Relaxed point defects in Ga3AlO6 (P-1)

Each is one defect in a periodic cell, named by the atoms that it adds and removes. Nearby atoms may have rearranged, and its site needn't be the most stable one. Unless it was free, the lattice is the bulk crystal's, which may come from another functional.

Mo in place of one Al atom (Al9Ga30MoO60, charge +3), loosely relaxed in r2SCAN:
100
Lattice="4.5004 7.4543 5.6025 7.4972 -4.6652 5.5853 9.0047 -1.3901 -5.5928" pbc="T T T"
O 7.508 -1.063 -4.284
O 12.074 -2.586 -2.144
Ga 6.036 0.649 -1.637
Ga 8.993 0.705 -1.635
Ga 12.02 0.669 -1.638
O 4.473 -0.331 -1.377
O 10.505 -0.316 -1.4
O 7.527 -0.367 -1.309
O 13.499 -0.379 -1.316
Al 7.56 -2.191 -0.986
Ga 10.52 -2.203 -1.034
Al 13.519 -2.22 -0.985
Ga 11.856 3.891 -1.006
O 12.019 2.056 -0.355
O 13.55 -4.037 -0.343
O 5.952 1.991 -0.334
O 9.041 2.049 -0.342
O 12.042 -2.023 0.336
O 13.582 4.08 0.339
O 14.965 -2.06 0.352
O 6.063 -2.004 0.363
O 8.981 -2.047 0.358
O 10.437 4.02 0.363
Al 14.998 -3.875 1.023
Al 4.5 2.188 1.004
Ga 7.497 2.187 1.045
Al 10.449 2.197 1.026
Ga 12.027 -3.869 1.051
Ga 13.447 2.168 1.118
O 1.532 0.301 1.331
O 4.507 0.347 1.334
O 10.487 0.369 1.319
O 7.514 0.316 1.415
O 13.492 0.3 1.374
Ga 11.964 -0.684 1.635
Ga 15 -0.72 1.635
Ga 3.033 -0.669 1.711
Ga 6.001 -0.67 1.68
Ga 9.021 -0.703 1.66
Ga 10.547 5.34 1.68
Ga 13.512 5.438 1.714
O 10.443 -3.54 2.144
O 15.047 2.527 2.125
O 7.581 -3.528 2.174
O 13.566 -3.543 2.182
O 16.447 -3.535 2.165
O 3.089 2.559 2.191
O 5.937 2.582 2.162
O 9.032 2.587 2.185
O 11.905 2.578 2.157
O 5.949 -1.172 3.436
O 9.063 -1.172 3.44
O 11.905 -1.173 3.402
O 15.045 -1.162 3.411
O 17.907 -1.148 3.41
O 13.471 4.88 3.442
O 4.586 4.966 3.388
O 7.411 4.966 3.369
O 10.613 4.898 3.458
Ga 7.447 -3.888 3.936
Ga 10.56 -3.843 3.918
Ga 5.981 1.977 3.885
Ga 9.018 2.074 3.941
Ga 11.98 2.125 3.939
Ga 15.004 2.077 3.917
Ga 17.967 2.094 3.954
O 7.511 1.077 4.233
O 13.479 1.091 4.211
O 16.489 1.041 4.268
O 10.51 1.064 4.29
Ga 13.474 -0.83 4.474
Mo 6.009 5.282 4.503
Ga 7.503 -0.809 4.552
Al 10.491 -0.784 4.578
Al 16.464 -0.808 4.56
Ga 9.151 5.282 4.592
O 6.043 3.428 5.167
O 8.909 3.455 5.235
O 7.47 -2.659 5.281
O 10.537 -2.61 5.261
O 12.039 3.436 5.272
O 14.965 3.372 5.271
O 11.961 -0.662 5.909
O 9.046 -0.611 5.93
O 15.017 -0.629 5.884
O 7.417 5.424 5.954
Al 7.518 3.546 6.64
Al 13.507 3.601 6.594
Ga 9.015 -2.448 6.68
Ga 10.517 3.605 6.679
O 7.468 1.739 6.902
O 10.474 1.717 7.001
O 16.537 1.696 7.025
O 13.488 1.757 6.969
Ga 11.985 0.737 7.063
Ga 15.007 0.762 7.053
Ga 8.951 0.71 7.233
O 8.937 3.933 7.757
O 10.503 2.459 9.782
O 13.516 2.48 9.862

Mo in place of one Al atom (Al9Ga30MoO60, charge +1, atomic moments summing to 1.9 μB), loosely relaxed in r2SCAN:
100
Lattice="4.5004 7.4543 5.6025 7.4972 -4.6652 5.5853 9.0047 -1.3901 -5.5928" pbc="T T T"
O 7.492 -1.033 -4.27
O 12.075 -2.555 -2.145
Ga 6.033 0.669 -1.649
Ga 8.989 0.711 -1.646
Ga 12.017 0.668 -1.643
O 4.489 -0.3 -1.398
O 10.494 -0.314 -1.405
O 7.522 -0.353 -1.318
O 13.51 -0.359 -1.316
Al 7.532 -2.185 -0.996
Ga 10.507 -2.197 -1.047
Al 13.518 -2.196 -0.996
Ga 11.919 3.87 -1.03
O 13.548 -4.013 -0.354
O 5.961 1.998 -0.33
O 9.036 2.044 -0.347
O 11.96 2.004 -0.335
O 6.054 -2.001 0.334
O 8.969 -2.045 0.349
O 12.044 -2.005 0.33
O 14.966 -2.042 0.35
O 10.439 4.013 0.358
O 13.43 4.059 0.383
Ga 12.021 -3.857 1.041
Al 14.995 -3.861 1.01
Al 4.5 2.189 1.008
Al 10.474 2.179 1.008
Ga 7.503 2.193 1.056
Ga 13.468 2.176 1.097
O 1.517 0.282 1.349
O 10.483 0.343 1.319
O 4.505 0.353 1.332
O 7.513 0.308 1.403
O 13.5 0.297 1.402
Ga 11.971 -0.682 1.648
Ga 3.037 -0.69 1.687
Ga 5.994 -0.676 1.656
Ga 9.015 -0.716 1.661
Ga 15.013 -0.713 1.652
Ga 10.533 5.348 1.66
Ga 13.479 5.417 1.692
O 10.446 -3.503 2.124
O 7.564 -3.51 2.154
O 13.567 -3.51 2.17
O 16.445 -3.525 2.155
O 3.072 2.532 2.179
O 9.056 2.54 2.173
O 11.91 2.538 2.165
O 5.938 2.557 2.168
O 15.06 2.553 2.154
O 7.546 4.888 3.341
O 5.946 -1.155 3.426
O 9.064 -1.166 3.444
O 11.92 -1.168 3.415
O 15.054 -1.16 3.428
O 17.911 -1.147 3.417
O 4.474 4.902 3.372
O 10.603 4.911 3.441
O 13.453 4.903 3.44
Ga 7.456 -3.905 3.925
Ga 10.543 -3.862 3.903
Ga 5.989 2.041 3.927
Ga 9.024 2.071 3.94
Ga 11.979 2.109 3.945
Ga 15.01 2.075 3.928
Ga 17.971 2.102 3.953
O 7.508 1.082 4.22
O 13.486 1.09 4.212
O 10.512 1.044 4.275
O 16.497 1.043 4.262
Ga 7.502 -0.798 4.548
Ga 13.486 -0.816 4.509
Ga 9.066 5.263 4.539
Al 10.501 -0.788 4.591
Al 16.483 -0.799 4.58
Mo 5.99 5.306 4.568
O 7.456 -2.645 5.272
O 10.544 -2.606 5.253
O 6.035 3.378 5.272
O 8.96 3.402 5.256
O 12.044 3.438 5.254
O 14.961 3.391 5.258
O 11.967 -0.657 5.922
O 9.044 -0.611 5.935
O 15.029 -0.619 5.901
O 7.545 5.407 5.975
Al 7.518 3.558 6.625
Ga 10.504 3.597 6.649
Al 13.499 3.59 6.59
Ga 9.009 -2.469 6.66
O 7.482 1.737 6.924
O 10.492 1.711 6.973
O 16.538 1.714 6.964
O 13.495 1.753 6.953
Ga 8.974 0.718 7.243
Ga 11.999 0.708 7.155
Ga 15.015 0.741 7.154
O 8.944 3.929 7.761
O 10.489 2.482 9.79
O 13.515 2.565 9.844

Mo in place of one Al atom (Al9Ga30MoO60, charge -1, atomic moments summing to 2.1 μB), loosely relaxed in r2SCAN:
100
Lattice="4.5004 7.4543 5.6025 7.4972 -4.6652 5.5853 9.0047 -1.3901 -5.5928" pbc="T T T"
O 7.489 -1.022 -4.268
O 12.074 -2.552 -2.15
Ga 6.032 0.681 -1.653
Ga 8.99 0.72 -1.655
Ga 12.018 0.682 -1.651
O 4.494 -0.288 -1.411
O 10.492 -0.309 -1.409
O 13.502 -0.363 -1.329
O 7.522 -0.347 -1.324
Ga 10.506 -2.193 -1.058
Al 7.532 -2.182 -1.001
Al 13.513 -2.189 -1.004
Ga 11.932 3.864 -1.038
O 13.546 -4.003 -0.354
O 5.964 2.004 -0.328
O 9.033 2.045 -0.344
O 11.933 1.985 -0.317
O 6.061 -1.994 0.321
O 8.966 -2.04 0.337
O 12.048 -1.997 0.32
O 14.961 -2.035 0.344
O 10.434 4.012 0.36
O 13.394 4.043 0.403
Al 14.996 -3.856 1
Ga 12.019 -3.847 1.039
Al 4.497 2.197 1.006
Al 10.481 2.172 1.006
Ga 7.504 2.2 1.062
Ga 13.479 2.173 1.09
O 10.478 0.335 1.321
O 4.506 0.364 1.326
O 1.514 0.281 1.36
O 7.514 0.308 1.398
O 13.499 0.291 1.42
Ga 5.99 -0.674 1.648
Ga 3.04 -0.697 1.67
Ga 9.01 -0.725 1.664
Ga 11.97 -0.688 1.653
Ga 15.017 -0.714 1.657
Ga 10.53 5.351 1.659
Ga 13.476 5.407 1.677
O 7.554 -3.475 2.132
O 10.452 -3.469 2.108
O 16.441 -3.515 2.145
O 13.574 -3.494 2.164
O 3.06 2.522 2.166
O 9.066 2.527 2.169
O 11.909 2.522 2.169
O 5.936 2.554 2.161
O 15.067 2.561 2.167
O 7.608 4.847 3.345
O 5.937 -1.153 3.42
O 9.067 -1.17 3.448
O 11.922 -1.165 3.423
O 15.056 -1.159 3.438
O 17.897 -1.153 3.425
O 4.39 4.834 3.372
O 10.612 4.912 3.44
O 13.449 4.91 3.435
Ga 7.469 -3.913 3.905
Ga 10.529 -3.862 3.893
Ga 5.981 2.059 3.93
Ga 9.019 2.071 3.941
Ga 11.976 2.105 3.95
Ga 15.012 2.077 3.935
Ga 17.975 2.105 3.954
O 7.502 1.074 4.2
O 13.488 1.091 4.212
O 19.492 1.099 4.202
O 10.508 1.036 4.272
O 16.499 1.043 4.27
Ga 7.498 -0.799 4.543
Ga 13.488 -0.807 4.523
Ga 9.061 5.266 4.54
Al 10.504 -0.786 4.6
Al 16.483 -0.795 4.591
Mo 6.006 5.274 4.607
O 12.051 3.442 5.247
O 7.441 -2.64 5.266
O 10.555 -2.595 5.251
O 6.04 3.299 5.319
O 8.979 3.384 5.266
O 14.958 3.397 5.258
O 9.044 -0.608 5.932
O 11.968 -0.647 5.929
O 15.034 -0.608 5.91
O 7.611 5.389 6.008
Ga 9.003 -2.48 6.64
Al 7.516 3.557 6.62
Ga 10.501 3.597 6.644
Al 13.496 3.593 6.591
O 7.491 1.732 6.94
O 10.499 1.713 6.965
O 16.536 1.724 6.956
O 13.492 1.756 6.95
Ga 12.001 0.697 7.211
Ga 15.011 0.742 7.194
Ga 8.987 0.716 7.251
O 8.947 3.918 7.765
O 13.513 2.632 9.793

Mo in place of one Al atom (Al9Ga30MoO60, atomic moments summing to 0.9 μB), loosely relaxed in r2SCAN:
100
Lattice="4.5004 7.4543 5.6025 7.4972 -4.6652 5.5853 9.0047 -1.3901 -5.5928" pbc="T T T"
O 7.488 -1.022 -4.269
O 8.954 -2.538 -2.17
O 12.072 -2.542 -2.155
Ga 6.037 0.685 -1.656
Ga 8.993 0.721 -1.657
Ga 12.018 0.68 -1.654
O 4.501 -0.279 -1.41
O 10.493 -0.306 -1.41
O 13.504 -0.357 -1.331
O 7.525 -0.341 -1.326
Ga 10.507 -2.189 -1.058
Al 7.536 -2.179 -1.004
Al 13.514 -2.185 -1.008
Ga 11.925 3.87 -1.037
O 13.543 -4.001 -0.359
O 5.967 2.009 -0.335
O 9.029 2.047 -0.35
O 11.93 1.984 -0.325
O 6.067 -1.995 0.326
O 8.969 -2.04 0.34
O 12.047 -1.995 0.322
O 14.964 -2.032 0.344
O 10.429 4.015 0.36
O 13.378 4.05 0.394
Al 14.996 -3.855 0.999
Ga 12.02 -3.849 1.036
Al 4.497 2.198 1.003
Al 10.479 2.174 1.004
Ga 7.504 2.199 1.056
Ga 13.478 2.181 1.076
O 10.479 0.335 1.318
O 4.507 0.364 1.325
O 1.513 0.281 1.354
O 7.513 0.307 1.393
O 13.499 0.298 1.41
Ga 5.989 -0.672 1.646
Ga 11.972 -0.68 1.648
Ga 3.039 -0.695 1.662
Ga 9.011 -0.72 1.66
Ga 15.017 -0.705 1.651
Ga 10.529 5.355 1.658
Ga 13.475 5.407 1.672
O 7.554 -3.485 2.136
O 10.453 -3.475 2.11
O 16.444 -3.516 2.144
O 13.572 -3.494 2.162
O 3.057 2.519 2.164
O 9.063 2.524 2.166
O 11.912 2.521 2.166
O 5.939 2.551 2.157
O 15.063 2.562 2.16
O 7.622 4.854 3.35
O 9.064 -1.161 3.444
O 11.926 -1.156 3.419
O 5.942 -1.147 3.418
O 15.052 -1.149 3.432
O 17.894 -1.145 3.42
O 4.381 4.838 3.377
O 10.615 4.918 3.438
Ga 7.469 -3.916 3.908
Ga 10.533 -3.865 3.894
Ga 5.983 2.058 3.924
Ga 9.02 2.072 3.938
Ga 11.977 2.108 3.947
Ga 15.011 2.082 3.928
Ga 17.972 2.109 3.95
O 7.504 1.079 4.201
O 13.489 1.097 4.21
O 19.487 1.107 4.2
O 10.51 1.042 4.268
O 16.496 1.052 4.265
Ga 7.499 -0.793 4.543
Ga 13.488 -0.8 4.522
Ga 9.069 5.272 4.543
Al 10.504 -0.782 4.595
Al 16.48 -0.789 4.588
Mo 6.003 5.291 4.589
O 10.552 -2.593 5.245
O 12.052 3.442 5.244
O 7.444 -2.637 5.26
O 6.037 3.314 5.297
O 8.986 3.384 5.262
O 14.961 3.401 5.253
O 9.042 -0.607 5.933
O 11.97 -0.644 5.928
O 15.031 -0.607 5.911
O 7.623 5.4 5.995
Ga 9.003 -2.479 6.637
Al 7.515 3.567 6.609
Ga 10.502 3.595 6.642
Al 13.498 3.589 6.59
O 7.491 1.738 6.932
O 13.493 1.75 6.947
O 10.5 1.711 6.963
O 16.535 1.722 6.954
Ga 8.986 0.723 7.247
Ga 12.001 0.696 7.215
Ga 15.012 0.739 7.2
O 8.945 3.92 7.761
O 13.515 2.628 9.806

Mo in place of one Al atom (Al9Ga30MoO60, charge +2, atomic moments summing to 0.9 μB), loosely relaxed in r2SCAN:
100
Lattice="4.5004 7.4543 5.6025 7.4972 -4.6652 5.5853 9.0047 -1.3901 -5.5928" pbc="T T T"
O 7.5 -1.05 -4.274
O 12.076 -2.572 -2.143
Ga 6.042 0.663 -1.644
Ga 8.993 0.705 -1.639
Ga 12.017 0.664 -1.637
O 4.489 -0.302 -1.384
O 10.499 -0.321 -1.402
O 7.527 -0.362 -1.312
O 13.506 -0.37 -1.312
Al 7.543 -2.191 -0.992
Ga 10.512 -2.204 -1.04
Al 13.519 -2.21 -0.988
Ga 11.892 3.883 -1.023
O 13.549 -4.024 -0.345
O 5.96 1.996 -0.331
O 9.038 2.047 -0.347
O 11.983 2.021 -0.342
O 6.062 -2.006 0.35
O 12.042 -2.015 0.336
O 13.475 4.069 0.344
O 8.975 -2.051 0.355
O 14.969 -2.052 0.352
O 10.437 4.017 0.357
Ga 12.023 -3.868 1.046
Al 14.997 -3.87 1.019
Al 4.501 2.188 1.006
Ga 7.502 2.188 1.046
Al 10.46 2.189 1.014
Ga 13.444 2.179 1.107
O 1.525 0.284 1.342
O 4.51 0.353 1.34
O 10.483 0.356 1.32
O 7.514 0.311 1.41
O 13.497 0.305 1.383
Ga 11.969 -0.68 1.641
Ga 15.006 -0.714 1.643
Ga 3.04 -0.685 1.698
Ga 5.999 -0.677 1.668
Ga 9.018 -0.714 1.66
Ga 10.538 5.343 1.67
Ga 13.493 5.418 1.699
O 10.439 -3.532 2.137
O 15.051 2.548 2.124
O 13.568 -3.527 2.175
O 16.447 -3.533 2.161
O 3.082 2.544 2.188
O 5.94 2.577 2.162
O 9.042 2.566 2.179
O 11.902 2.561 2.164
O 5.95 -1.166 3.433
O 9.063 -1.17 3.443
O 11.915 -1.172 3.408
O 15.048 -1.156 3.419
O 17.906 -1.142 3.412
O 13.46 4.885 3.44
O 4.509 4.953 3.386
O 7.492 4.957 3.373
O 10.603 4.908 3.452
Ga 7.442 -3.892 3.928
Ga 10.561 -3.849 3.911
Ga 5.983 2.004 3.897
Ga 9.023 2.068 3.94
Ga 11.977 2.115 3.944
Ga 15.005 2.08 3.913
Ga 17.965 2.104 3.954
O 7.507 1.08 4.226
O 13.483 1.093 4.207
O 10.511 1.049 4.278
O 16.49 1.047 4.261
Ga 13.48 -0.82 4.495
Mo 6.004 5.305 4.536
Ga 7.504 -0.804 4.552
Al 10.497 -0.787 4.585
Al 16.474 -0.799 4.569
Ga 9.101 5.277 4.573
O 6.043 3.432 5.19
O 8.942 3.416 5.247
O 7.468 -2.657 5.278
O 10.537 -2.611 5.258
O 12.042 3.435 5.263
O 14.963 3.379 5.264
O 11.962 -0.661 5.915
O 9.043 -0.611 5.933
O 15.024 -0.624 5.894
O 7.529 5.418 5.958
Al 7.529 3.562 6.629
Al 13.502 3.586 6.589
Ga 9.013 -2.46 6.674
Ga 10.51 3.594 6.659
O 7.471 1.745 6.906
O 10.482 1.71 6.983
O 13.49 1.747 6.965
O 16.533 1.701 6.996
Ga 11.989 0.711 7.124
Ga 15.008 0.739 7.118
Ga 8.958 0.718 7.236
O 8.944 3.934 7.76
O 12.076 3.928 7.767
O 10.49 2.482 9.785
O 13.514 2.502 9.876

Mo in place of one Al atom (Al9Ga30MoO60, charge +3), loosely relaxed in HSE06:
100
Lattice="4.5004 7.4543 5.6025 7.4972 -4.6652 5.5853 9.0047 -1.3901 -5.5928" pbc="T T T"
O 7.508 -1.07 -4.281
O 8.978 -2.554 -2.161
O 12.074 -2.564 -2.145
Ga 6.039 0.645 -1.639
Ga 8.999 0.7 -1.635
Ga 12.024 0.67 -1.639
O 4.479 -0.335 -1.377
O 10.511 -0.306 -1.389
O 7.53 -0.358 -1.305
O 13.502 -0.367 -1.312
Al 7.567 -2.187 -0.987
Ga 10.524 -2.197 -1.033
Al 13.52 -2.215 -0.987
Ga 11.842 3.897 -0.988
O 13.55 -4.038 -0.35
O 9.039 2.051 -0.35
O 12.021 2.062 -0.362
O 5.95 1.991 -0.349
O 12.043 -2.019 0.345
O 13.593 4.079 0.343
O 14.966 -2.057 0.359
O 6.064 -2.006 0.377
O 8.982 -2.042 0.368
O 10.436 4.024 0.376
Ga 12.028 -3.867 1.05
Al 15 -3.876 1.023
Al 4.499 2.182 0.999
Ga 7.494 2.184 1.042
Al 10.443 2.194 1.031
Ga 13.441 2.167 1.126
O 1.529 0.3 1.34
O 4.505 0.336 1.327
O 10.484 0.364 1.318
O 7.511 0.314 1.407
O 13.491 0.301 1.372
Ga 11.964 -0.675 1.634
Ga 14.997 -0.713 1.632
Ga 3.029 -0.662 1.711
Ga 6.001 -0.662 1.681
Ga 9.017 -0.694 1.661
Ga 10.543 5.351 1.686
Ga 13.512 5.442 1.711
O 15.044 2.508 2.129
O 10.446 -3.559 2.15
O 13.563 -3.558 2.182
O 16.449 -3.548 2.167
O 3.086 2.542 2.188
O 5.937 2.563 2.158
O 9.025 2.573 2.187
O 11.905 2.563 2.162
O 5.953 -1.154 3.434
O 9.057 -1.151 3.436
O 11.907 -1.153 3.397
O 15.04 -1.146 3.405
O 17.912 -1.129 3.411
O 4.613 4.974 3.391
O 7.384 4.979 3.369
O 10.609 4.917 3.462
Ga 7.453 -3.904 3.942
Ga 10.562 -3.861 3.919
Ga 5.983 1.97 3.878
Ga 9.013 2.072 3.944
Ga 11.976 2.119 3.943
Ga 15 2.075 3.922
Ga 17.969 2.091 3.956
O 7.51 1.079 4.228
O 13.476 1.096 4.207
O 10.505 1.072 4.291
O 16.489 1.051 4.268
Ga 13.472 -0.827 4.465
Mo 6.01 5.266 4.503
Ga 7.504 -0.809 4.551
Al 10.488 -0.782 4.572
Al 16.458 -0.802 4.556
Ga 9.161 5.285 4.612
O 10.536 -2.616 5.247
O 6.048 3.431 5.151
O 8.909 3.458 5.228
O 7.47 -2.664 5.271
O 12.038 3.437 5.266
O 14.966 3.377 5.265
O 11.959 -0.662 5.91
O 9.045 -0.614 5.939
O 15.016 -0.628 5.887
O 7.404 5.424 5.961
Al 7.521 3.544 6.643
Al 13.51 3.601 6.593
Ga 9.014 -2.452 6.684
Ga 10.525 3.598 6.685
O 7.471 1.732 6.898
Ga 15.005 0.769 7.04
O 10.479 1.709 7.001
O 13.486 1.747 6.954
O 16.533 1.691 7.018
Ga 11.986 0.737 7.054
Ga 8.955 0.713 7.232
O 8.944 3.915 7.759
O 12.082 3.907 7.785
O 10.504 2.459 9.787
O 13.519 2.458 9.869

Mo in place of one Al atom (Al9Ga30MoO60, charge +2, atomic moments summing to 1 μB), relaxed in HSE06:
100
Lattice="4.5004 7.4543 5.6025 7.4972 -4.6652 5.5853 9.0047 -1.3901 -5.5928" pbc="T T T"
O 7.5 -1.056 -4.273
O 8.964 -2.548 -2.164
O 12.074 -2.551 -2.146
Ga 6.041 0.658 -1.643
Ga 8.997 0.701 -1.64
Ga 12.02 0.665 -1.637
O 4.49 -0.302 -1.383
O 10.504 -0.311 -1.395
O 7.528 -0.352 -1.31
O 13.509 -0.358 -1.309
Al 7.545 -2.186 -0.992
Ga 10.514 -2.198 -1.04
Al 13.519 -2.205 -0.99
Ga 11.891 3.887 -1.015
O 13.548 -4.024 -0.353
O 9.037 2.047 -0.354
O 5.958 1.997 -0.343
O 11.986 2.024 -0.345
O 12.042 -2.014 0.345
O 13.491 4.072 0.348
O 6.058 -2.008 0.358
O 8.974 -2.046 0.363
O 14.969 -2.049 0.359
O 10.442 4.021 0.366
Ga 12.024 -3.869 1.046
Al 14.997 -3.872 1.019
Al 4.501 2.183 1.003
Ga 7.5 2.186 1.045
Al 10.458 2.186 1.016
Ga 13.44 2.178 1.116
O 1.523 0.28 1.343
O 4.507 0.343 1.334
O 10.483 0.35 1.319
O 7.511 0.308 1.405
O 13.496 0.305 1.38
Ga 11.97 -0.674 1.64
Ga 15.003 -0.707 1.641
Ga 3.036 -0.68 1.696
Ga 5.998 -0.672 1.666
Ga 9.015 -0.704 1.66
Ga 10.533 5.352 1.674
Ga 13.494 5.425 1.7
O 10.441 -3.551 2.143
O 15.048 2.53 2.128
O 13.563 -3.543 2.177
O 16.45 -3.547 2.162
O 3.077 2.525 2.186
O 11.903 2.548 2.169
O 5.941 2.56 2.16
O 9.037 2.551 2.18
O 9.059 -1.152 3.439
O 11.918 -1.154 3.405
O 5.952 -1.149 3.43
O 15.046 -1.142 3.414
O 17.915 -1.124 3.412
O 4.525 4.961 3.393
O 7.476 4.971 3.376
O 10.597 4.926 3.453
Ga 7.447 -3.903 3.929
Ga 10.56 -3.862 3.913
Ga 5.985 2 3.891
Ga 9.02 2.067 3.942
Ga 11.977 2.109 3.947
Ga 15.003 2.077 3.918
Ga 17.969 2.099 3.955
O 7.506 1.083 4.222
O 13.483 1.096 4.201
O 10.508 1.058 4.281
O 16.49 1.056 4.258
Ga 7.504 -0.802 4.549
Ga 13.481 -0.817 4.489
Mo 6.004 5.293 4.542
Al 10.495 -0.783 4.582
Al 16.473 -0.794 4.567
Ga 9.102 5.278 4.579
O 10.534 -2.615 5.247
O 6.048 3.438 5.174
O 8.944 3.417 5.242
O 7.468 -2.66 5.266
O 12.041 3.434 5.256
O 14.964 3.384 5.255
O 11.961 -0.66 5.92
O 9.042 -0.614 5.942
O 15.025 -0.621 5.899
O 7.515 5.42 5.959
Al 7.532 3.558 6.633
Al 13.503 3.585 6.587
Ga 9.011 -2.465 6.676
Ga 10.514 3.589 6.662
O 7.473 1.738 6.903
O 10.488 1.703 6.984
O 13.487 1.738 6.953
O 16.528 1.695 6.989
Ga 11.992 0.708 7.128
Ga 15.003 0.742 7.119
Ga 8.963 0.722 7.235
O 8.949 3.916 7.763
O 12.076 3.912 7.772
O 10.493 2.485 9.792
O 13.515 2.48 9.878

Mo in place of one Al atom (Al9Ga30MoO60, charge +1, atomic moments summing to 1.9 μB), loosely relaxed in HSE06:
100
Lattice="4.5004 7.4543 5.6025 7.4972 -4.6652 5.5853 9.0047 -1.3901 -5.5928" pbc="T T T"
O 7.492 -1.04 -4.27
O 8.955 -2.535 -2.163
O 12.071 -2.536 -2.149
Ga 6.034 0.666 -1.647
Ga 8.994 0.706 -1.646
Ga 12.019 0.666 -1.642
O 4.493 -0.295 -1.394
O 10.498 -0.309 -1.399
O 13.51 -0.351 -1.314
O 7.523 -0.345 -1.317
Al 7.531 -2.183 -0.996
Ga 10.507 -2.194 -1.048
Al 13.518 -2.193 -0.998
Ga 11.917 3.879 -1.023
O 13.548 -4.014 -0.362
O 9.036 2.044 -0.354
O 5.962 2 -0.338
O 11.963 2.008 -0.344
O 6.048 -2.004 0.34
O 12.044 -2.006 0.338
O 8.967 -2.043 0.358
O 14.967 -2.04 0.356
O 10.442 4.018 0.367
O 13.442 4.062 0.387
Ga 12.023 -3.86 1.042
Al 14.996 -3.864 1.01
Al 4.499 2.183 1.006
Al 10.474 2.176 1.008
Ga 7.503 2.191 1.058
Ga 13.467 2.175 1.1
O 1.514 0.277 1.348
O 4.501 0.342 1.327
O 10.485 0.336 1.317
O 7.51 0.304 1.397
O 13.499 0.297 1.398
Ga 11.974 -0.678 1.648
Ga 3.032 -0.688 1.685
Ga 5.993 -0.673 1.653
Ga 9.013 -0.707 1.66
Ga 15.009 -0.708 1.651
Ga 10.529 5.358 1.662
Ga 13.478 5.421 1.694
O 10.449 -3.521 2.127
O 13.565 -3.526 2.173
O 16.449 -3.541 2.156
O 3.068 2.513 2.179
O 5.939 2.542 2.167
O 9.053 2.524 2.175
O 11.914 2.523 2.168
O 15.056 2.535 2.157
O 5.948 -1.14 3.421
O 9.061 -1.149 3.44
O 11.926 -1.149 3.414
O 15.051 -1.143 3.425
O 17.918 -1.126 3.417
O 4.491 4.922 3.384
O 7.538 4.911 3.352
O 10.598 4.928 3.44
Ga 7.466 -3.915 3.926
Ga 10.543 -3.874 3.902
Ga 5.99 2.035 3.921
Ga 9.022 2.068 3.942
Ga 11.981 2.102 3.946
Ga 15.009 2.072 3.932
Ga 17.976 2.098 3.952
O 7.507 1.084 4.216
O 13.488 1.094 4.212
O 10.51 1.053 4.279
O 16.498 1.054 4.262
Ga 7.501 -0.797 4.544
Ga 13.488 -0.811 4.509
Ga 9.065 5.266 4.537
Al 10.501 -0.785 4.589
Al 16.482 -0.793 4.58
Mo 5.985 5.301 4.576
O 10.542 -2.61 5.242
O 8.959 3.404 5.25
O 12.042 3.435 5.246
O 7.457 -2.648 5.26
O 6.034 3.385 5.254
O 14.962 3.393 5.25
O 11.965 -0.655 5.931
O 9.044 -0.613 5.941
O 15.032 -0.615 5.911
O 7.524 5.409 5.974
Al 7.516 3.552 6.625
Al 13.5 3.587 6.589
Ga 9.008 -2.472 6.66
Ga 10.504 3.592 6.651
O 7.481 1.728 6.919
O 13.494 1.743 6.948
O 10.494 1.704 6.976
O 16.532 1.709 6.96
Ga 8.975 0.72 7.241
Ga 12 0.708 7.161
Ga 15.012 0.742 7.165
O 8.944 3.911 7.761
O 12.062 3.927 7.76
O 10.495 2.49 9.795
O 13.519 2.55 9.844
